Relaxed surfaces of La4GeSn3O14 (R-3m)

Miller indices refer to the conventional cell with roughly a = 7.5 Å, c = 18.4 Å. A slab's termination, or an adsorbate's site, needn't be the most stable one. Unless it was free, the lattice is the bulk crystal's, which may come from another functional.

A (10-11) slab (4 Ge, 16 La, 56 O and 12 Sn atoms), relaxed in r2SCAN with the first 36 atoms held:
88
Lattice="7.5114 0 0 -0.0191 12.9991 0 0 0 27.8931" pbc="T T F"
Sn 1.883 1.08 12.042
La 5.638 1.08 12.042
Ge 0 4.329 12.042
Sn 3.756 4.329 12.042
La 1.873 7.579 12.042
Sn 5.629 7.579 12.042
Sn -0.01 10.829 12.042
Ge 3.746 10.829 12.042
O 3.463 2.333 12.515
O 0.363 2.464 12.48
O 1.796 4.95 12.48
O 7.209 8.833 12.515
O 4.11 8.963 12.48
O 5.543 11.45 12.48
O 7.148 4.539 13.947
O 3.383 11.038 13.947
O 1.838 0.716 14.081
O 4.048 4.55 14.081
O 5.584 7.215 14.081
O 0.283 11.05 14.081
O 5.636 1.081 14.339
O 1.87 7.581 14.339
La 0 2.165 15.105
La 3.756 2.165 15.105
La 1.873 5.414 15.105
Sn 5.629 5.414 15.105
La -0.01 8.664 15.105
La 3.746 8.664 15.105
Sn 1.863 11.914 15.105
La 5.619 11.914 15.105
O 1.876 3.248 15.871
O 5.622 9.748 15.871
O 5.673 3.613 16.129
O 7.209 6.279 16.129
O 1.908 10.113 16.129
O 3.444 12.778 16.129
O 7.296 8.795 8.015
O 0.266 2.354 8.141
O 1.869 5.101 8.105
O 3.978 8.815 8.11
O 5.621 11.62 8.114
O 5.628 5.39 8.174
O 1.868 11.935 8.186
La 3.77 6.54 8.85
La 7.483 6.59 8.795
La 7.488 12.968 8.831
La 1.84 9.732 8.859
Sn 5.655 9.71 8.917
Sn 1.732 3.363 9.11
La 5.817 3.366 9.113
La 3.784 12.686 9.13
O 5.56 1.128 9.74
O 1.857 7.57 9.785
O 2.056 1.503 10.007
O 3.501 3.981 10.002
O 5.688 7.921 10.052
O 7.21 10.617 10.06
O 0.294 4.171 10.247
O 4.122 10.612 10.233
O 4.045 6.299 11.618
O 0.283 12.855 11.623
O 5.714 3.686 11.69
O 7.144 6.184 11.733
O 1.955 10.227 11.701
O 3.393 12.703 11.698
O 0.297 12.818 16.195
O 4.137 6.273 16.41
O 1.75 5.479 17.598
O 3.645 8.796 17.602
O 7.132 1.806 17.947
O 0.44 8.446 18.009
O 5.725 12.371 17.963
Ge 0.079 12.909 17.97
O 4.092 1.923 18.075
Sn 5.667 3.271 18.114
Sn 0.047 6.386 18.102
Sn 1.98 9.81 18.106
Sn 3.673 12.934 18.121
La 1.878 3.316 18.33
Ge 4.015 6.351 18.264
La 5.616 9.665 18.32
O 1.761 0.599 18.506
O 0.393 11.138 18.5
O 4.156 4.51 18.603
O 5.718 7.084 18.6
O 7.166 4.429 18.798
O 3.44 11.096 18.866
O 2.984 6.975 19.459

A (11-20) slab (3 Ge, 12 La, 42 O and 9 Sn atoms), relaxed in r2SCAN:
66
Lattice="7.5114 0 0 0.0191 10.616 0 0 0 26.8928" pbc="T T F"
La 5.593 1.902 7.805
O 7.064 10.113 8.012
O 3.73 0.934 8.101
O 0.199 2 8.64
O 6.187 6.554 8.577
Sn 6.19 8.496 8.667
O 4.262 8.703 8.922
O 5.456 3.774 9.34
La 0.185 4.864 9.47
Ge 0.138 0.502 9.592
O 1.783 6.489 9.649
O 2.2 3.739 9.734
La 3.787 5.415 9.753
Sn 3.668 10.493 9.757
O 1.631 10.061 9.879
O 5.755 0.718 9.959
O 6.844 8.828 10.567
O 3.431 1.371 11.208
O 0.376 1.332 11.282
La 1.658 7.959 11.385
Sn 1.938 2.748 11.51
La 5.555 2.698 11.488
O 3.922 9.277 11.482
O 0.276 3.975 11.849
Sn 5.503 7.968 11.771
O 7.058 6.64 11.939
O 3.454 4.077 12.02
O 4.074 6.581 11.954
La 3.614 0.07 13.446
La 0.04 0.28 13.446
O 5.538 1.416 13.446
O 1.902 1.946 13.446
O 5.527 4.583 13.446
Ge 3.714 5.253 13.446
Sn 7.479 5.293 13.446
O 1.946 6.023 13.446
O 5.852 9.008 13.446
O 1.638 9.254 13.446
O 3.454 4.077 14.872
O 4.074 6.581 14.939
O 0.276 3.975 15.044
O 7.058 6.64 14.954
Sn 5.503 7.968 15.122
Sn 1.938 2.748 15.382
La 5.555 2.698 15.405
O 3.922 9.277 15.411
La 1.658 7.959 15.508
O 0.376 1.332 15.61
O 3.431 1.371 15.685
O 6.844 8.828 16.326
O 5.755 0.718 16.934
O 1.631 10.061 17.014
La 3.787 5.415 17.14
Sn 3.668 10.493 17.136
O 2.2 3.739 17.159
O 1.783 6.489 17.243
Ge 0.138 0.502 17.301
La 0.185 4.864 17.422
O 5.456 3.774 17.553
O 4.262 8.703 17.971
Sn 6.19 8.496 18.226
O 0.199 2 18.253
O 6.187 6.554 18.316
O 3.73 0.934 18.792
O 7.064 10.113 18.881
La 5.593 1.902 19.088

A (10-11) slab (2 Ge, 8 La, 28 O and 6 Sn atoms), relaxed in r2SCAN with the first 18 atoms held:
44
Lattice="7.5019 0 0 -3.7509 6.5079 0 0 0 26.4611" pbc="T T F"
Sn 0 2.173 11.356
La 3.751 2.173 11.356
La -1.875 5.427 11.356
La 1.875 5.427 11.356
O 3.751 0.003 12.122
O -1.538 3.111 12.38
O 1.538 3.111 12.38
O 0 0.419 12.515
O 3.751 2.51 13.947
O -2.316 5.261 13.981
O 2.316 5.261 13.981
Ge 0 0 14.419
La 3.751 0 14.419
Sn -1.875 3.254 14.419
Sn 1.875 3.254 14.419
O 1.435 1.246 14.858
O 6.067 1.246 14.858
O 0 3.997 14.892
O 0 0.346 7.689
O -1.397 3.137 7.878
O 1.397 3.137 7.878
La 3.751 4.343 8.015
Sn 1.808 1.128 8.274
Sn 5.694 1.128 8.274
O 3.751 1.829 8.306
Ge 0 4.272 8.451
O -1.406 5.595 8.465
O 1.406 5.595 8.465
O 0 3.983 10.243
O 1.556 1.249 10.279
O 5.945 1.249 10.279
O 3.751 4.338 10.258
O 3.751 6.072 16.23
O 2.22 3.407 16.388
O 5.281 3.407 16.388
O 3.751 0.007 16.631
La 1.853 1.094 17.549
La 5.649 1.094 17.549
Sn 3.751 4.339 17.504
La 0 4.343 17.608
O 0 2.183 18.27
O -2.131 5.307 18.343
O 2.131 5.307 18.343
O 3.751 2.441 18.379

A (21-31) slab (5 Ge, 20 La, 70 O and 15 Sn atoms), relaxed in r2SCAN with the first 44 atoms held:
110
Lattice="7.5114 0 0 -3.727 16.3598 0 0 0 27.746" pbc="T T F"
O -1.777 11.073 11.703
Sn 1.883 2.153 11.878
La 5.638 2.153 11.878
Ge 0.019 10.333 11.878
Sn 3.775 10.333 11.878
O 1.816 9.593 12.052
O 3.463 0.968 12.503
O 0.363 0.908 12.624
O 5.603 6.893 12.688
O 1.89 6.458 12.791
O 0.383 11.899 12.983
La 0.01 5.167 13.095
La 3.765 5.167 13.095
O 3.482 12.007 13.064
La -1.854 13.346 13.095
Sn 1.902 13.346 13.095
O 0.321 14.686 13.126
O 3.421 14.794 13.206
O 5.641 3.875 13.399
O 1.927 3.44 13.501
O -0.344 9.426 13.566
O 4.067 9.365 13.686
O 5.715 0.74 14.138
Ge 0 0 14.312
Sn 3.756 0 14.312
Sn -1.863 8.18 14.312
La 1.892 8.18 14.312
O -1.931 15.62 14.486
O -0.283 6.995 14.937
O 4.129 6.934 15.058
O 1.857 12.92 15.122
O -1.857 12.485 15.225
O 0.363 1.565 15.417
O 3.463 1.674 15.498
Sn 1.883 3.013 15.529
La 5.638 3.013 15.529
La 0.019 11.193 15.529
La 3.775 11.193 15.529
O 0.302 4.353 15.56
O 3.402 4.461 15.64
O 1.895 9.902 15.833
O -1.819 9.466 15.935
O 3.421 15.452 16
O 0.321 15.391 16.12
O -1.872 10.793 7.839
O 1.869 11.089 7.918
O 3.49 0.451 7.978
O 0.193 0.4 8.129
La 5.56 1.627 8.068
O 0.364 3 8.103
Sn 1.856 1.547 8.319
La 3.767 9.536 8.262
O 3.388 3.046 8.408
O 1.886 8.209 8.443
La 0.008 9.557 8.366
O 5.669 7.946 8.638
O 3.534 13.669 8.93
O 0.252 13.639 8.964
La -1.863 12.5 9.345
Sn 1.896 12.485 9.411
O 5.579 3.689 9.529
Sn 0.07 4.316 9.554
O 1.977 5.033 9.573
Ge 3.677 4.273 9.702
O 5.59 0.634 10.119
O 3.479 11.243 10.085
O 0.386 11.199 10.234
O 1.87 0.973 10.251
La 0.043 15.48 10.426
La 3.751 15.519 10.41
O 4.165 5.863 10.495
La 1.901 7.338 10.519
O -0.32 6.001 10.566
Sn 5.647 7.384 10.581
O 4.03 8.631 10.742
O -0.319 8.757 10.822
O -1.868 14.288 10.942
O 1.937 13.787 11.08
O 0.287 3.332 11.297
O 3.473 3.38 11.265
O 1.956 6.846 16.59
Ge 3.754 5.986 16.727
La -1.892 14.422 16.685
Sn 0.015 6.012 16.756
Sn 1.916 14.317 16.768
O 5.559 5.332 16.962
O 0.326 12.967 17.432
O 3.51 13.007 17.445
O 1.862 2.507 17.478
O 5.606 2.35 17.752
O 4.092 7.637 17.797
Sn -1.883 8.918 17.817
O -0.302 7.721 17.937
La 1.925 8.767 18.014
La -0.018 0.905 18.095
La 3.762 0.872 18.119
O -0.3 10.302 18.051
O 3.345 5.12 18.333
O 4.086 10.234 18.256
O 1.919 15.655 18.318
O -1.859 15.978 18.298
O 0.377 5.107 18.523
Ge 0.033 11.898 18.827
Sn 1.862 3.784 19.009
La 5.576 4.086 19.158
Sn 3.808 12.039 19.199
O -1.545 12.401 19.449
O 1.641 11.468 19.489
O 0.214 2.765 19.704
O 3.522 2.856 19.736

A (20-25) slab (5 Ge, 20 La, 70 O and 15 Sn atoms), relaxed in r2SCAN with the first 41 atoms held:
110
Lattice="7.5019 0 0 -3.7509 16.3675 0 0 0 27.7127" pbc="T T F"
O 0 9.922 11.826
Sn 0 2.605 11.987
La 3.751 2.605 11.987
Sn -1.875 10.789 11.987
Sn 1.875 10.789 11.987
O 3.751 11.655 12.147
O 1.538 3.858 12.585
O 5.964 3.858 12.585
O 0 14.13 12.692
O 3.751 14.663 12.9
O 2.316 9.092 13.145
O 5.186 9.092 13.145
La 0 7.772 13.204
Ge 3.751 7.772 13.204
La -1.875 15.955 13.204
La 1.875 15.955 13.204
O 2.316 6.452 13.264
O 5.186 6.452 13.264
O 3.751 0.88 13.509
O 0 1.413 13.717
O -1.538 11.685 13.824
O 1.538 11.685 13.824
O 3.751 3.888 14.262
Sn 1.875 4.754 14.422
Sn 5.626 4.754 14.422
Sn 0 12.938 14.422
La 3.751 12.938 14.422
O 0 5.621 14.583
O -1.538 14.191 15.021
O 1.538 14.191 15.021
O 3.751 8.096 15.128
O 0 8.629 15.336
Ge 0 1.737 15.64
La 3.751 1.737 15.64
O 1.435 3.057 15.581
O 6.067 3.057 15.581
La -1.875 9.921 15.64
La 1.875 9.921 15.64
O 1.435 0.417 15.7
O 6.067 0.417 15.7
O 3.751 11.212 15.945
O 0 10.383 7.949
O 3.751 10.082 7.99
La 3.751 3.264 8.159
O 1.469 4.404 8.231
O 6.033 4.404 8.231
O 1.4 1.974 8.413
O 6.102 1.974 8.413
La -1.868 11.638 8.427
La 1.868 11.638 8.427
Ge 0 3.352 8.578
O 3.751 12.95 8.565
O 0 13.339 8.9
O 2.139 7.458 9.071
O 5.362 7.458 9.071
O 3.751 1.143 9.437
La 0 8.614 9.382
Sn 3.751 8.667 9.501
O 3.751 15.956 9.494
Sn 1.811 0.445 9.644
Sn 5.691 0.445 9.644
O 3.751 4.132 10.207
O -2.203 9.946 10.173
O 2.203 9.946 10.173
O 0 3.755 10.34
La 1.91 5.678 10.567
La 5.592 5.678 10.567
La 3.751 13.778 10.645
Ge 0 13.738 10.703
O -1.422 15.138 10.672
O 1.422 15.138 10.672
O -1.465 12.515 10.889
O 1.465 12.515 10.889
O 0 6.857 11.052
O 3.751 7.462 11.304
O 1.578 1.368 11.428
O 5.924 1.368 11.428
O 0 11.636 16.051
O 2.157 5.683 16.235
O 5.345 5.683 16.235
O 3.751 14.16 16.734
La 0 6.726 16.832
Sn 3.751 6.791 16.861
Sn -1.883 15.122 16.868
Sn 1.883 15.122 16.868
O 0 15.934 17.078
O 0 2.104 17.472
O 2.191 8.135 17.546
O 5.311 8.135 17.546
Ge 0 12.166 17.752
O 3.751 2.409 17.858
O -1.404 13.322 17.879
O 1.404 13.322 17.879
La 3.751 12.298 18.132
La 1.87 3.842 18.166
La 5.632 3.842 18.166
O -1.414 10.893 18.203
O 1.414 10.893 18.203
O 0 5.13 18.406
O 3.751 5.443 18.416
O -2.279 15.929 18.685
O 2.279 15.929 18.685
Sn 0 0.951 19.103
Sn -1.85 9.201 19.201
Sn 1.85 9.201 19.201
La 3.751 0.723 19.318
O 3.751 9.896 19.621
O 1.638 1.977 19.79
O 5.864 1.977 19.79
O 0 8.629 19.769

A (10-17) slab (5 Ge, 20 La, 70 O and 15 Sn atoms), relaxed in r2SCAN with the first 43 atoms held:
110
Lattice="7.5019 0 0 -3.7509 16.3543 0 0 0 27.7778" pbc="T T F"
Sn 1.875 2.155 11.782
Sn 5.626 2.155 11.782
Ge 0 10.332 11.782
La 3.751 10.332 11.782
O 3.751 1.308 12.026
O -1.435 9.178 12.425
O 1.435 9.178 12.425
O 3.751 15.205 12.644
O 0 14.635 12.696
O 2.213 3.778 13.026
O 5.289 3.778 13.026
La 0 5.166 13.001
Sn 3.751 5.166 13.001
O 2.213 6.554 12.976
O 5.289 6.554 12.976
La -1.875 13.343 13.001
La 1.875 13.343 13.001
O 3.751 12.052 13.306
O 0 11.482 13.358
O 1.435 1.154 13.577
O 6.067 1.154 13.577
O 3.751 9.024 13.976
Ge 0 0 14.22
La 3.751 0 14.22
Sn -1.875 8.177 14.22
Sn 1.875 8.177 14.22
O 0 7.33 14.464
O -2.316 15.2 14.863
O 2.316 15.2 14.863
O 0 4.303 15.134
O 3.751 4.873 15.082
La 1.875 3.011 15.439
La 5.626 3.011 15.439
Sn 0 11.188 15.439
La 3.751 11.188 15.439
O -1.538 12.576 15.414
O 1.538 12.576 15.414
O -1.538 9.8 15.464
O 1.538 9.8 15.464
O 3.751 1.719 15.744
O 0 1.149 15.796
O 2.316 7.176 16.014
O 5.186 7.176 16.014
O 0 2.588 7.683
La 3.751 9.612 7.967
O -1.502 11.046 8.018
O 1.502 11.046 8.018
O -1.625 8.414 8.092
O 1.625 8.414 8.092
O 3.751 0.17 8.314
La 1.764 1.253 8.294
La 5.738 1.253 8.294
Sn 0 9.596 8.267
O 3.751 16.084 8.557
O 2.296 5.346 8.854
O 5.206 5.346 8.854
La 0 4.374 9.144
O 0 13.343 9.194
O 3.751 11.758 9.379
Sn -1.777 12.41 9.439
Sn 1.777 12.41 9.439
Ge 3.751 4.476 9.564
O 2.415 3.029 9.904
O 5.087 3.029 9.904
O 3.751 8.768 10.055
O 0 9.258 10.25
La 1.888 7.327 10.396
La 5.614 7.327 10.396
La 0 15.495 10.447
O -2.239 14.101 10.462
O 2.239 14.101 10.462
O 1.579 0.483 10.597
O 5.923 0.483 10.597
Sn 3.751 15.511 10.574
O 0 6.062 10.771
O 3.751 5.54 11.013
O -1.454 11.475 11.176
O 1.454 11.475 11.176
O 0 2.977 11.372
O 0 15.105 16.42
Ge 3.751 6.196 16.725
Sn -1.87 14.215 16.707
Sn 1.87 14.215 16.707
La 0 6.141 16.755
O 3.751 13.384 16.939
O 2.269 4.9 17.377
O 5.233 4.9 17.377
O 0 10.748 17.392
O 1.765 2.115 17.653
O 5.737 2.115 17.653
O 3.751 10.522 17.675
Sn 0 0.858 17.839
La 3.751 0.668 17.936
O -2.228 15.868 17.92
O 2.228 15.868 17.92
La -1.881 9.058 18.034
La 1.881 9.058 18.034
O 3.751 7.365 18.176
O 0 7.834 18.206
O -1.371 13.128 18.35
O 1.371 13.128 18.35
Ge 0 11.848 18.819
Sn 1.747 3.657 18.902
Sn 5.755 3.657 18.902
O 0 4.762 18.967
La 3.751 12.226 19.095
O 0 2.23 19.499
O 3.751 3.136 19.463
O -1.482 10.955 19.566
O 1.482 10.955 19.566

A (0001) slab (8 Ge, 32 La, 112 O and 24 Sn atoms), relaxed in r2SCAN with the first 76 atoms held:
176
Lattice="15.0037 0 0 -7.5019 12.9936 0 0 0 27.9139" pbc="T T F"
O 0 2.674 11.898
O 7.502 2.674 11.898
O -1.435 5.16 11.898
O 1.435 5.16 11.898
O 6.067 5.16 11.898
O 8.937 5.16 11.898
O -3.751 9.171 11.898
O 3.751 9.171 11.898
O -5.186 11.656 11.898
O -2.316 11.656 11.898
O 2.316 11.656 11.898
O 5.186 11.656 11.898
O 3.751 2.166 12.16
O 11.253 2.166 12.16
O 0 8.662 12.16
O 7.502 8.662 12.16
La 1.875 1.083 12.928
La 5.626 1.083 12.928
La 9.377 1.083 12.928
La 13.128 1.083 12.928
Ge 0 4.331 12.928
La 3.751 4.331 12.928
Ge 7.502 4.331 12.928
La 11.253 4.331 12.928
La -1.875 7.58 12.928
La 1.875 7.58 12.928
La 5.626 7.58 12.928
La 9.377 7.58 12.928
Ge -3.751 10.828 12.928
La 0 10.828 12.928
Ge 3.751 10.828 12.928
La 7.502 10.828 12.928
O 0 0 13.695
O 7.502 0 13.695
O -3.751 6.497 13.695
O 3.751 6.497 13.695
O -1.435 3.503 13.957
O 1.435 3.503 13.957
O 6.067 3.503 13.957
O 8.937 3.503 13.957
O 0 5.988 13.957
O 7.502 5.988 13.957
O -5.186 10 13.957
O -2.316 10 13.957
O 2.316 10 13.957
O 5.186 10 13.957
O -3.751 12.485 13.957
O 3.751 12.485 13.957
O 2.213 1.278 15.452
O 5.289 1.278 15.452
O 9.715 1.278 15.452
O 12.791 1.278 15.452
O 3.751 3.942 15.452
O 11.253 3.942 15.452
O -1.538 7.774 15.452
O 1.538 7.774 15.452
O 5.964 7.774 15.452
O 9.04 7.774 15.452
O 0 10.439 15.452
O 7.502 10.439 15.452
La 0 0 15.996
Sn 3.751 0 15.996
La 7.502 0 15.996
Sn 11.253 0 15.996
Sn -1.875 3.248 15.996
Sn 1.875 3.248 15.996
Sn 5.626 3.248 15.996
Sn 9.377 3.248 15.996
La -3.751 6.497 15.996
Sn 0 6.497 15.996
La 3.751 6.497 15.996
Sn 7.502 6.497 15.996
Sn -5.626 9.745 15.996
Sn -1.875 9.745 15.996
Sn 1.875 9.745 15.996
Sn 5.626 9.745 15.996
O 0.365 0.21 8.731
O 7.137 0.21 8.731
O 3.751 6.076 8.731
O -1.519 3.366 9.336
O 1.561 3.43 9.283
O 5.941 3.43 9.283
O 9.021 3.366 9.336
O 0.076 6.13 9.336
O 7.425 6.13 9.336
O 2.208 9.937 9.302
O 5.293 9.937 9.302
O -5.347 9.995 9.336
O -2.155 9.995 9.336
O -3.751 12.63 9.283
O 3.751 12.609 9.302
La 11.253 2.145 9.717
La 0.018 8.673 9.717
La 7.484 8.673 9.717
La 3.751 2.166 9.765
Sn 0.108 2.042 9.85
Sn 7.394 2.042 9.85
Sn -1.694 5.309 9.928
Sn 9.196 5.309 9.928
Sn 2.036 5.382 9.85
Sn 5.466 5.382 9.85
Sn 3.751 8.69 9.935
Sn -3.751 8.872 9.928
Sn 1.899 11.897 9.935
Sn 5.602 11.897 9.935
Sn -5.679 12.066 9.85
Sn -1.823 12.066 9.85
O 11.253 4.749 10.136
O -2.237 7.371 10.136
O 9.739 7.371 10.136
O 9.142 0.904 10.412
O 13.363 0.904 10.412
O 2.148 7.465 10.412
O 5.354 7.465 10.412
O 0.037 11.121 10.412
O 7.465 11.121 10.412
O 1.76 1.016 10.625
O 5.742 1.016 10.625
O 3.751 4.465 10.625
O -1.581 5.244 16.479
O 9.083 5.244 16.479
O -3.751 9.002 16.479
O 3.751 9.032 16.525
O 2.196 11.726 16.525
O 5.306 11.726 16.525
O -0.035 2.589 16.595
O 7.537 2.589 16.595
O 1.491 5.232 16.595
O 6.011 5.232 16.595
O -5.277 11.669 16.595
O -2.225 11.669 16.595
O 11.253 0.395 17.948
O 1.534 9.548 17.948
O 5.968 9.548 17.948
O 3.751 0.479 17.985
O 2.291 3.009 17.985
O 5.211 3.009 17.985
O 9.928 3.136 18.057
O 12.578 3.136 18.057
O -0.178 7.03 18.057
O 7.68 7.03 18.057
O -1.503 9.325 18.057
O 9.005 9.325 18.057
O 0.008 0.005 18.315
O 7.494 0.005 18.315
O 3.751 6.487 18.315
O -3.751 6.497 18.609
La -1.713 5.32 18.876
La 9.215 5.32 18.876
La -3.751 8.85 18.876
Ge 11.253 1.871 18.958
Ge 0.255 8.81 18.958
Ge 7.246 8.81 18.958
Ge 3.751 2.166 19.08
La 0.113 2.162 19.179
La 7.389 2.162 19.179
La 1.935 5.318 19.179
La 5.567 5.318 19.179
La 3.751 8.668 19.158
La 1.88 11.908 19.158
La 5.622 11.908 19.158
La -5.573 12.01 19.179
La -1.929 12.01 19.179
O 3.751 10.828 19.834
O 2.238 1.292 19.925
O 5.264 1.292 19.925
O 9.783 1.318 19.901
O 12.723 1.318 19.901
O 3.751 3.913 19.925
O -0.041 4.355 19.905
O 7.543 4.355 19.905
O 1.469 7.813 19.901
O 6.032 7.813 19.901
O -0.001 10.359 19.901
O 7.502 10.359 19.901
O -3.751 10.781 19.905
